Relaxed structures: Fd-3m Bi2Ru2O7(111) on Pbcn W2C(101)

2 cells of Bi2Ru2O7(111) on 2 of W2C(101), with [10-1] along [10-1]; the film is strained by −3.5% and −3.6% in the plane and +3.9% along its normal. The learned potential PET-MAD placed the film on the substrate, for up to three pairs of terminations. DFT then relaxed up to 6 Å on each side of the interface, with the rest of the substrate held and the rest of the film rigid, and the same atoms of each slab alone.

The interface (16 Bi, 28 C, 56 O, 16 Ru and 56 W atoms), relaxed in r2SCAN+rVV10:
172
Lattice="0 7.0081 0 -12.126 0 0 0 0 38.4" pbc="T T F"
C -9.976 1.391 7.155
C -3.913 1.391 7.155
C -11.453 4.933 7.307
C -5.389 4.933 7.307
W -11.318 2.894 7.37
W -5.255 2.894 7.37
W -11.368 6.919 7.708
W -5.305 6.919 7.708
W -8.529 0.171 7.862
W -2.466 0.171 7.862
W -9.796 4.923 8.765
W -3.732 4.923 8.765
W -6.819 4.829 8.895
W -0.755 4.829 8.895
C -8.334 3.446 8.965
C -2.271 3.446 8.965
C -6.81 6.939 9.095
C -0.747 6.939 9.095
W -9.818 2.037 9.31
W -3.755 2.037 9.31
W -6.808 2.058 9.278
W -0.745 2.058 9.278
W -8.329 6.783 10.525
W -2.266 6.783 10.525
W -11.357 6.781 10.573
W -5.294 6.781 10.573
C -11.379 1.851 10.805
C -5.316 1.851 10.805
C -9.837 5.332 10.815
C -3.774 5.332 10.815
W -11.393 3.931 11.078
W -8.351 3.883 11.145
W -5.33 3.931 11.078
W -2.288 3.883 11.145
W -9.839 1.732 12.264
W -6.808 1.69 12.311
W -3.776 1.732 12.264
W -0.745 1.69 12.311
C -8.36 0.271 12.57
C -2.297 0.271 12.57
C -6.797 3.775 12.57
C -0.734 3.775 12.57
W -6.808 5.861 12.829
W -0.745 5.861 12.829
W -9.839 5.818 12.877
W -3.776 5.818 12.877
W -8.345 3.64 13.996
W -2.287 3.674 14.019
W -11.392 3.581 14.055
W -5.316 3.607 14.056
C -9.826 2.17 14.286
C -3.761 2.188 14.312
C -11.385 5.684 14.303
C -5.324 5.705 14.318
W -8.346 0.702 14.649
W -2.265 0.74 14.64
W -11.389 0.769 14.605
W -5.316 0.783 14.614
W -9.833 5.541 15.755
W -6.806 5.532 15.795
W -0.742 5.498 15.777
W -3.795 5.573 15.793
C -8.331 4.092 16.027
C -6.874 0.606 16.131
C -0.765 0.588 16.104
C -2.256 4.118 16.111
W -9.793 2.62 16.332
W -6.747 2.702 16.351
W -3.725 2.676 16.352
W -0.655 2.699 16.36
W -11.237 0.327 17.391
W -5.196 0.482 17.361
W -2.335 0.407 17.461
W -8.32 0.276 17.667
C -5.344 2.549 17.831
C -11.382 2.367 17.87
C -9.791 5.852 17.922
W -11.318 4.447 17.991
C -3.843 6.027 18.013
W -8.325 4.41 18.064
W -5.418 4.661 18.123
W -2.341 4.672 18.143
W -9.66 2.186 18.959
W -3.753 2.454 19.134
O -2.307 1.236 19.308
O -8.41 0.753 19.689
Bi -0.582 6.385 19.73
O -8.363 3.528 19.867
O -2.432 3.786 19.948
O -11.287 4.656 19.922
O -5.369 4.887 20.099
O -10.856 2.121 20.54
O -5.033 2.128 20.493
Ru -4.116 3.725 21.32
Ru -10.113 0.489 21.422
Bi -7.096 5.464 21.436
Bi -7.095 2.063 21.573
Bi -3.73 0.087 21.669
Bi -0.982 2.129 21.692
Bi -10.147 3.986 21.738
O -5.914 0.15 22.105
O -0.079 3.947 22.317
O -5.785 3.797 22.435
O -9.204 1.768 22.544
O -3.16 2.373 22.485
O -3.432 5.192 22.537
O -9.368 6.007 22.55
O -11.656 0.615 22.605
O -7.227 5.344 23.845
O -3.703 0.334 23.869
O -1.172 1.882 23.948
O -7.261 2.384 23.902
O -9.826 3.841 24.066
O -1.246 5.982 24.202
Bi -6.059 0.32 24.504
Ru -0.002 0.36 24.51
Ru -9.122 2.073 24.522
Ru -3.053 2.096 24.515
Ru -6.098 3.834 24.507
Bi -0.042 3.967 24.536
Ru -9.112 5.609 24.529
Ru -3.044 5.571 24.523
O -4.857 2.465 24.917
O -10.918 5.958 24.989
O -8.386 0.339 25.08
O -10.981 1.827 25.117
O -2.393 3.837 25.121
O -4.932 5.348 25.096
O -0.4 0.37 26.485
O -2.841 1.778 26.489
O -8.935 2.399 26.485
O -6.463 3.874 26.485
O -8.903 5.282 26.489
O -2.872 5.903 26.485
O -6.061 0.349 26.864
O -12.124 3.853 26.864
Bi -8.188 0.306 27.44
Bi -11.114 1.998 27.447
Bi -2.125 3.81 27.44
Bi -5.051 5.502 27.447
Ru -2.041 0.333 27.572
Ru -8.104 3.837 27.572
Bi -5.057 2.109 27.777
Bi -11.12 5.613 27.777
O -3.745 0.319 28.591
O -1.197 1.809 28.615
O -7.277 2.352 28.599
O -9.809 3.823 28.591
O -7.26 5.313 28.615
O -1.214 5.856 28.599
O -10.049 0.416 28.901
O -3.985 3.92 28.901
O -5.256 1.77 30.036
O -11.319 5.274 30.036
O -11.358 2.411 30.43
O -5.295 5.915 30.43
O -7.716 0.304 30.485
Ru -4.01 0.31 30.524
Ru -7.131 2.14 30.531
Ru -10.073 3.814 30.524
O -1.653 3.808 30.485
Ru -1.068 5.644 30.531
Ru -1.089 1.951 30.559
Ru -7.152 5.455 30.559
Bi -10.031 0.389 30.987
Bi -3.969 3.893 30.987
O -0.442 0.273 31.216
O -2.902 1.706 31.164
O -8.943 2.384 31.17
O -6.505 3.777 31.216
O -8.965 5.21 31.164
O -2.88 5.888 31.17

The strained slab of Fd-3m Bi2Ru2O7(111) alone (16 Bi, 56 O and 16 Ru atoms), relaxed in r2SCAN+rVV10:
88
Lattice="0 7.0081 0 -12.126 0 0 0 0 25.6" pbc="T T F"
Bi -0.813 5.139 7.304
Bi -6.88 6.07 7.302
O -8.463 0.57 7.574
O -11.068 1.766 7.647
O -4.996 2.426 7.633
O -2.388 3.591 7.601
O -4.73 5.313 7.602
O -10.801 5.883 7.611
O -7.822 4.312 7.863
O -1.757 6.867 7.921
Ru -10.107 0.483 8.623
Ru -4.057 3.707 8.633
Bi -3.889 0.019 8.701
Bi -0.957 1.924 8.718
Bi -7.015 2.3 8.706
Bi -9.949 4.181 8.701
O -6.214 0.079 9.202
O -0.157 4.112 9.212
O -9.36 5.976 9.745
O -11.63 0.473 9.807
O -9.305 1.687 9.776
O -3.244 2.505 9.787
O -5.625 3.75 9.78
O -3.337 5.206 9.761
O -3.75 0.317 11.074
O -1.217 1.809 11.096
O -7.295 2.406 11.091
O -9.816 3.858 11.082
O -7.294 5.246 11.366
O -1.251 5.975 11.374
Bi -6.143 0.242 11.502
Bi -0.055 3.97 11.527
Ru -9.141 2.1 11.627
Ru -3.084 2.079 11.642
Ru -0.018 0.362 11.655
Ru -6.072 3.807 11.657
Ru -9.129 5.606 11.671
Ru -3.052 5.581 11.658
O -4.924 2.374 12.133
O -10.956 5.905 12.119
O -8.457 0.36 12.233
O -11.005 1.851 12.235
O -2.39 3.824 12.237
O -4.909 5.313 12.224
O -0.422 0.368 13.616
O -2.862 1.775 13.62
O -8.956 2.396 13.615
O -6.485 3.872 13.616
O -8.925 5.279 13.62
O -2.893 5.9 13.615
O -6.082 0.346 13.995
O -0.019 3.85 13.995
Bi -8.209 0.303 14.571
Bi -11.135 1.995 14.578
Bi -2.146 3.807 14.571
Bi -5.072 5.499 14.578
Ru -2.063 0.331 14.703
Ru -8.126 3.835 14.703
Bi -5.078 2.106 14.907
Bi -11.141 5.61 14.907
O -3.767 0.316 15.722
O -1.219 1.806 15.745
O -7.299 2.349 15.73
O -9.83 3.82 15.722
O -7.282 5.31 15.745
O -1.236 5.853 15.73
O -10.07 0.413 16.031
O -4.007 3.917 16.031
O -5.277 1.767 17.167
O -11.341 5.271 17.167
O -7.737 0.301 17.616
O -11.38 2.408 17.561
O -1.674 3.805 17.616
O -5.317 5.912 17.561
Ru -4.031 0.308 17.655
Ru -1.11 1.949 17.689
Ru -7.153 2.137 17.662
Ru -10.094 3.812 17.655
Ru -7.173 5.453 17.689
Ru -1.09 5.641 17.662
Bi -10.053 0.386 18.118
Bi -3.99 3.89 18.118
O -0.464 0.271 18.346
O -2.924 1.703 18.295
O -8.964 2.381 18.301
O -6.527 3.775 18.346
O -8.987 5.208 18.295
O -2.901 5.886 18.301

The interface (16 Bi, 28 C, 56 O, 16 Ru and 56 W atoms), relaxed in r2SCAN+rVV10:
172
Lattice="0 7.0081 0 -12.126 0 0 0 0 38.4" pbc="T T F"
C -9.973 1.504 7.366
C -3.91 1.504 7.366
W -8.326 2.775 7.513
W -2.263 2.775 7.513
W -11.466 2.984 7.593
W -5.403 2.984 7.593
C -11.417 5.002 7.587
C -5.354 5.002 7.587
W -11.27 6.998 8.024
W -5.207 6.998 8.024
W -8.492 0.186 8.14
W -2.429 0.186 8.14
W -9.813 4.924 9.01
W -3.751 4.924 9.01
W -6.813 4.869 9.15
W -0.75 4.869 9.15
C -8.355 3.426 9.405
C -2.292 3.426 9.405
C -6.799 6.933 9.385
C -0.736 6.933 9.385
W -6.773 2.012 9.639
W -0.71 2.012 9.639
W -9.878 1.967 9.686
W -3.815 1.967 9.686
W -8.348 6.793 10.84
W -2.285 6.793 10.84
W -11.366 6.766 10.879
W -5.303 6.766 10.879
C -9.831 5.332 11.106
C -3.768 5.332 11.106
C -11.383 1.848 11.17
C -5.32 1.848 11.17
W -11.38 3.945 11.396
W -8.341 3.887 11.443
W -5.317 3.945 11.396
W -2.277 3.887 11.443
W -9.839 1.732 12.583
W -6.808 1.69 12.63
W -3.776 1.732 12.583
W -0.745 1.69 12.63
C -8.36 0.271 12.889
C -2.297 0.271 12.889
C -6.797 3.775 12.889
C -0.734 3.775 12.889
W -6.808 5.861 13.148
W -0.745 5.861 13.148
W -9.839 5.818 13.196
W -3.776 5.818 13.196
W -11.365 3.589 14.345
W -8.37 3.646 14.294
W -2.308 3.652 14.304
W -5.308 3.578 14.351
C -11.404 5.697 14.636
C -5.34 5.68 14.644
C -9.819 2.154 14.662
C -3.751 2.155 14.664
W -8.316 0.7 14.937
W -2.251 0.702 14.95
W -11.425 0.783 14.894
W -5.343 0.759 14.892
W -9.848 5.527 16.027
W -3.793 5.529 16.059
W -6.769 5.533 16.196
W -0.712 5.534 16.19
C -8.331 4.107 16.294
C -2.263 4.108 16.295
C -6.747 0.578 16.499
C -0.693 0.574 16.54
W -0.705 2.648 16.606
W -6.783 2.658 16.592
W -9.762 2.574 16.702
W -3.688 2.563 16.715
W -8.403 0.384 17.815
W -2.325 0.273 17.891
W -5.091 0.534 17.864
W -11.197 0.582 17.94
C -5.328 2.583 18.041
C -11.4 2.639 18.074
C -9.816 5.953 18.206
W -8.473 4.413 18.339
W -2.428 4.386 18.328
W -5.362 4.519 18.297
W -11.383 4.591 18.272
C -3.801 5.877 18.256
O -8.006 0.798 19.553
O -1.83 0.246 19.665
O -11.468 0.685 19.788
O -5.254 0.795 19.823
O -2.352 3.547 20.01
O -8.145 3.662 19.999
O -11.954 5.123 19.986
O -5.72 4.871 20.142
Ru -0.441 6.741 21.105
Ru -6.51 3.303 21.166
Bi -6.587 6.841 21.247
Bi -9.444 1.523 21.417
Bi -3.466 1.602 21.381
Bi -0.477 3.22 21.45
Bi -3.455 5.047 21.552
Bi -9.404 5.284 21.575
O -10.422 3.455 22.026
O -4.585 6.903 22.172
O -1.302 1.139 22.281
O -7.359 1.804 22.261
O -4.778 3.274 22.271
O -1.282 5.261 22.273
O -7.369 4.569 22.388
O -10.985 6.685 22.354
O -9.414 1.255 23.694
O -3.291 1.792 23.722
O -0.77 3.247 23.706
O -3.33 4.784 23.756
O -9.342 5.333 23.769
O -6.821 6.745 23.823
Ru -1.443 1.485 24.34
Ru -7.523 1.497 24.354
Bi -10.549 3.316 24.392
Ru -4.463 3.264 24.365
Ru -7.473 4.99 24.36
Ru -1.436 5.01 24.362
Ru -10.567 6.78 24.377
Bi -4.558 6.862 24.408
O -5.694 1.871 24.791
O -11.744 5.355 24.82
O -11.719 1.241 24.949
O -8.219 3.26 24.918
O -2.108 6.768 24.94
O -5.632 4.727 24.956
O -7.712 1.207 26.327
O -1.618 1.828 26.322
O -4.09 3.304 26.323
O -1.649 4.711 26.327
O -7.681 5.332 26.322
O -10.153 6.808 26.323
O -10.555 3.282 26.701
O -4.492 6.786 26.701
Bi -11.565 1.427 27.285
Bi -8.428 3.239 27.278
Bi -5.502 4.931 27.285
Bi -2.365 6.743 27.278
Ru -2.448 3.267 27.41
Ru -8.511 6.771 27.41
Bi -5.496 1.538 27.614
Bi -11.559 5.042 27.614
O -3.276 1.781 28.437
O -0.744 3.252 28.429
O -9.339 5.285 28.437
O -6.807 6.756 28.429
O -9.356 1.238 28.452
O -3.293 4.742 28.452
O -6.567 3.349 28.738
O -0.504 6.853 28.738
O -5.297 1.198 29.874
O -11.36 4.703 29.874
O -11.321 1.84 30.268
O -8.9 3.237 30.323
O -5.258 5.344 30.268
O -2.837 6.741 30.323
Ru -9.464 1.38 30.396
Ru -3.421 1.569 30.369
Ru -0.48 3.244 30.362
Ru -3.401 4.885 30.396
Ru -9.484 5.073 30.369
Ru -6.543 6.748 30.362
Bi -6.584 3.322 30.825
Bi -0.521 6.826 30.825
O -7.651 1.135 31.002
O -1.61 1.813 31.008
O -1.588 4.639 31.002
O -7.673 5.317 31.008
O -4.047 3.206 31.053
O -10.11 6.711 31.053

The interface (16 Bi, 28 C, 56 O, 16 Ru and 56 W atoms), relaxed in r2SCAN+rVV10:
172
Lattice="0 7.0081 0 -12.126 0 0 0 0 38.4" pbc="T T F"
C -9.976 1.391 7.193
C -3.913 1.391 7.193
C -11.453 4.933 7.344
C -5.389 4.933 7.344
W -11.318 2.894 7.407
W -5.255 2.894 7.407
W -11.368 6.919 7.745
W -5.305 6.919 7.745
W -8.529 0.171 7.899
W -2.466 0.171 7.899
W -9.796 4.923 8.802
W -3.732 4.923 8.802
W -6.819 4.829 8.932
W -0.755 4.829 8.932
C -8.334 3.446 9.002
C -2.271 3.446 9.002
C -6.81 6.939 9.133
C -0.747 6.939 9.133
W -9.818 2.037 9.347
W -3.755 2.037 9.347
W -6.808 2.058 9.315
W -0.745 2.058 9.315
W -11.357 6.781 10.611
W -8.329 6.783 10.563
W -5.294 6.781 10.611
W -2.266 6.783 10.563
C -11.379 1.851 10.842
C -5.316 1.851 10.842
C -9.837 5.332 10.852
C -3.774 5.332 10.852
W -11.393 3.931 11.116
W -5.33 3.931 11.116
W -8.351 3.883 11.182
W -2.288 3.883 11.182
W -9.839 1.732 12.301
W -6.808 1.69 12.348
W -3.776 1.732 12.301
W -0.745 1.69 12.348
C -8.36 0.271 12.607
C -2.297 0.271 12.607
C -6.797 3.775 12.607
C -0.734 3.775 12.607
W -9.839 5.818 12.914
W -3.776 5.818 12.914
W -6.808 5.861 12.866
W -0.745 5.861 12.866
W -8.351 3.645 14.046
W -2.303 3.66 14.023
W -11.359 3.582 14.065
W -5.316 3.594 14.086
C -11.385 5.692 14.332
C -5.324 5.7 14.342
C -9.807 2.165 14.36
C -3.777 2.178 14.353
W -11.366 0.773 14.636
W -5.346 0.788 14.649
W -8.31 0.704 14.703
W -2.289 0.721 14.688
W -9.85 5.542 15.776
W -6.776 5.477 15.834
W -3.789 5.581 15.791
W -0.709 5.552 15.821
C -0.745 0.627 16.119
C -8.324 4.063 16.084
C -2.276 4.122 16.079
C -6.784 0.559 16.198
W -0.659 2.731 16.289
W -9.785 2.607 16.407
W -3.709 2.598 16.415
W -6.704 2.683 16.408
W -11.28 0.464 17.456
W -8.316 0.303 17.605
W -2.231 0.414 17.552
W -5.312 0.415 17.705
C -11.484 2.58 17.817
C -9.875 5.974 17.85
C -5.296 2.47 17.947
C -3.758 6.01 17.941
W -2.262 4.649 18.049
W -5.302 4.545 18.057
W -8.465 4.572 18.119
W -11.428 4.671 18.221
O -1.759 1.591 19.06
W -10.002 2.296 19.165
W -3.607 2.447 19.225
O -8.576 0.783 19.526
O -5.525 0.224 19.733
Ru -6.674 5.688 19.654
O -2.333 3.858 19.986
O -11.333 5.8 20.012
O -8.33 4.609 20.107
Bi -7.151 2.54 20.455
Ru -10.489 0.551 20.645
Bi -1.402 6.218 20.647
O -4.936 2.409 20.678
Ru -10.43 4.162 20.677
Ru -4.248 4.245 20.895
Ru -4.081 0.661 21.043
Ru -1.406 2.293 20.967
O -9.59 2.379 21.216
O -0.077 3.703 21.367
O -6.099 4.624 21.365
O -0.128 0.861 21.492
O -3.506 5.9 21.52
O -7.13 2.088 22.495
O -10.138 4.524 22.797
O -1.174 5.833 22.806
O -10.099 0.387 22.86
O -3.989 0.969 22.923
O -1.654 2.462 22.876
O -4.136 3.897 22.913
O -7.539 6.011 23.022
Bi -9.243 2.339 23.677
Bi -0.115 4.135 23.719
Bi -6.349 4.2 23.673
Ru -9.274 5.942 23.93
Bi -0.179 0.593 23.951
Ru -3.269 2.432 23.965
Bi -3.165 5.851 23.991
Bi -6.35 0.658 24.068
O -11.169 2.337 24.643
O -5.273 5.807 24.646
O -11.012 5.953 24.92
O -8.494 0.436 24.955
O -4.899 2.459 25.008
O -2.427 3.884 24.975
O -2.457 1.068 25.052
O -8.583 4.677 25.124
O -0.411 0.378 26.439
O -6.456 0.989 26.42
O -6.474 3.882 26.439
O -0.393 4.493 26.42
O -8.957 2.452 26.452
O -2.894 5.956 26.452
Ru -2.251 0.708 26.941
Ru -8.314 4.213 26.941
Ru -8.296 0.702 26.956
Bi -11.309 2.41 27.015
Ru -5.292 2.437 26.958
Ru -2.233 4.206 26.956
Ru -11.355 5.941 26.958
Bi -5.246 5.915 27.015
O -10.129 0.344 27.347
O -4.066 3.848 27.347
O -4.095 0.987 27.438
O -1.586 2.446 27.425
O -10.158 4.491 27.438
O -7.649 5.95 27.425
O -2.072 0.408 28.935
O -8.128 1.065 28.876
O -5.707 2.464 28.852
O -8.135 3.912 28.935
O -2.065 4.569 28.876
O -11.77 5.968 28.852
O -11.219 2.319 29.197
O -5.156 5.823 29.197
Ru -7.235 2.379 30.015
Ru -1.172 5.883 30.015
Bi -4.133 0.665 30.071
Bi -1.23 2.308 30.07
Bi -10.196 4.169 30.071
Bi -7.293 5.812 30.07
Bi -10.219 0.624 30.177
Bi -4.156 4.128 30.177
O -0.332 0.451 30.93
O -9.04 2.44 30.942
O -6.395 3.955 30.93
O -2.977 5.944 30.942
O -6.459 1.01 30.971
O -0.396 4.514 30.971
O -3.109 2.266 31.19
O -9.172 5.77 31.19

The strained slab of Fd-3m Bi2Ru2O7(111) alone (16 Bi, 56 O and 16 Ru atoms), relaxed in r2SCAN+rVV10:
88
Lattice="0 7.0081 0 -12.126 0 0 0 0 25.6" pbc="T T F"
O -2.478 0.984 7.291
O -2.515 3.873 7.354
O -11.03 5.941 7.522
O -8.555 0.373 7.634
O -4.888 2.47 7.578
Bi -7.147 2.387 7.725
O -8.605 4.596 7.692
Bi -1.217 5.901 7.818
Ru -7.368 5.947 8.112
O -6.039 0.395 8.246
Ru -10.377 0.641 8.164
Ru -4.15 0.784 8.172
Ru -1.49 2.414 8.175
Ru -10.373 4.218 8.159
Ru -4.198 4.17 8.184
O -6.07 4.529 8.373
O -0.19 3.855 8.464
O -0.19 0.954 8.575
O -9.869 2.432 8.666
O -3.519 5.968 8.67
O -7.287 2.401 9.791
O -1.21 5.892 9.945
O -7.632 5.968 10.026
O -10.224 0.386 10.069
O -4.138 0.994 10.069
O -1.65 2.429 10.074
O -4.13 3.946 10.083
O -10.214 4.506 10.057
Bi -9.316 2.438 10.978
Ru -9.348 5.947 11.05
Bi -3.251 5.955 11.039
Bi -0.276 0.654 11.082
Ru -3.307 2.456 11.114
Bi -6.378 4.16 11.14
Bi -6.373 0.73 11.191
Bi -0.269 4.214 11.164
O -11.311 2.406 11.843
O -5.324 5.931 11.834
O -8.495 0.391 12.117
O -4.993 2.456 12.146
O -2.449 3.903 12.137
O -8.492 4.536 12.137
O -11.025 5.933 12.132
O -2.481 1.052 12.179
O -0.448 0.384 13.605
O -6.493 0.995 13.586
O -8.994 2.458 13.619
O -6.511 3.888 13.605
O -0.43 4.499 13.586
O -2.931 5.962 13.619
Ru -8.333 0.708 14.123
Ru -2.288 0.715 14.107
Ru -5.329 2.443 14.125
Ru -8.351 4.219 14.107
Ru -2.27 4.212 14.123
Ru -11.392 5.947 14.125
Bi -11.346 2.417 14.182
Bi -5.283 5.921 14.182
O -10.166 0.35 14.513
O -4.103 3.854 14.513
O -4.131 0.994 14.604
O -1.623 2.452 14.592
O -10.194 4.498 14.604
O -7.686 5.956 14.592
O -8.165 1.071 16.042
O -5.744 2.47 16.019
O -2.102 4.576 16.042
O -11.807 5.974 16.019
O -2.109 0.414 16.102
O -8.172 3.918 16.102
O -11.255 2.325 16.363
O -5.192 5.829 16.363
Bi -4.17 0.671 17.237
Bi -1.267 2.314 17.236
Ru -7.272 2.385 17.181
Bi -10.233 4.175 17.237
Bi -7.33 5.818 17.236
Ru -1.209 5.889 17.181
Bi -10.256 0.63 17.344
Bi -4.193 4.134 17.344
O -0.369 0.457 18.097
O -6.496 1.016 18.137
O -9.076 2.447 18.108
O -6.432 3.961 18.097
O -0.433 4.521 18.137
O -3.013 5.951 18.108
O -3.146 2.273 18.357
O -9.209 5.777 18.357
